Relaxed crystal structures

Cs2AuP (Cmcm), relaxed in r2SCAN+rVV10:
{"group": "Cmcm", "cell": {"a": 10.834, "b": 7.643, "c": 6.511}, "sites": [["Cs", "8g", 0.1715, 0.3511, 0.25], ["Au", "4a", 0, 0, 0], ["P", "4c", 0, 0.7694, 0.25]]}

Li2AuP (Cmcm), relaxed in r2SCAN+rVV10:
{"group": "Cmcm", "cell": {"a": 7.551, "b": 6.233, "c": 5.578}, "sites": [["Li", "8g", 0.1844, 0.345, 0.25], ["Au", "4a", 0, 0, 0], ["P", "4c", 0, 0.688, 0.25]]}

Li2AuP (C2/c), relaxed in r2SCAN+rVV10:
{"group": "C2/c", "cell": {"a": 7.869, "b": 5.684, "c": 6.643, "beta": 107.28}, "sites": [["Li", "8f", 0.1937, 0.4174, 0.1298], ["Au", "4a", 0, 0, 0], ["P", "4e", 0, 0.7035, 0.25]]}

Li2AgP (C2/c), relaxed in r2SCAN+rVV10:
{"group": "C2/c", "cell": {"a": 7.567, "b": 6.19, "c": 6.221, "beta": 104.19}, "sites": [["Li", "8f", 0.18, 0.3982, 0.1407], ["Ag", "4a", 0, 0, 0], ["P", "4e", 0, 0.7042, 0.25]]}

KAu2P (P4/nmm), relaxed in r2SCAN+rVV10:
{"group": "P4/nmm", "origin": 2, "cell": {"a": 5.888, "c": 5.663}, "sites": [["K", "2b", 0.75, 0.25, 0.5], ["Au", "4d", 0, 0, 0], ["P", "2c", 0.25, 0.25, 0.2197]]}

KAg2P (P4/nmm), relaxed in r2SCAN+rVV10:
{"group": "P4/nmm", "origin": 2, "cell": {"a": 5.792, "c": 6.004}, "sites": [["K", "2b", 0.75, 0.25, 0.5], ["Ag", "4d", 0, 0, 0], ["P", "2c", 0.25, 0.25, 0.2275]]}

CsCu2P (P4/nmm), relaxed in r2SCAN+rVV10:
{"group": "P4/nmm", "origin": 2, "cell": {"a": 5.475, "c": 6.62}, "sites": [["Cs", "2b", 0.75, 0.25, 0.5], ["Cu", "4d", 0, 0, 0], ["P", "2c", 0.25, 0.25, 0.1654]]}

KAg2P (I4/mmm), relaxed in r2SCAN+rVV10:
{"group": "I4/mmm", "cell": {"a": 5.785, "c": 12.589}, "sites": [["K", "4c", 0, 0.5, 0], ["Ag", "8f", 0.25, 0.25, 0.25], ["P", "4e", 0, 0, 0.1433]]}

KAg2P (Fddd), relaxed in r2SCAN+rVV10:
{"group": "Fddd", "origin": 2, "cell": {"a": 7.644, "b": 7.985, "c": 15.453}, "sites": [["K", "8b", 0.125, 0.125, 0.625], ["Ag", "16c", 0, 0, 0], ["P", "8a", 0.125, 0.125, 0.125]]}
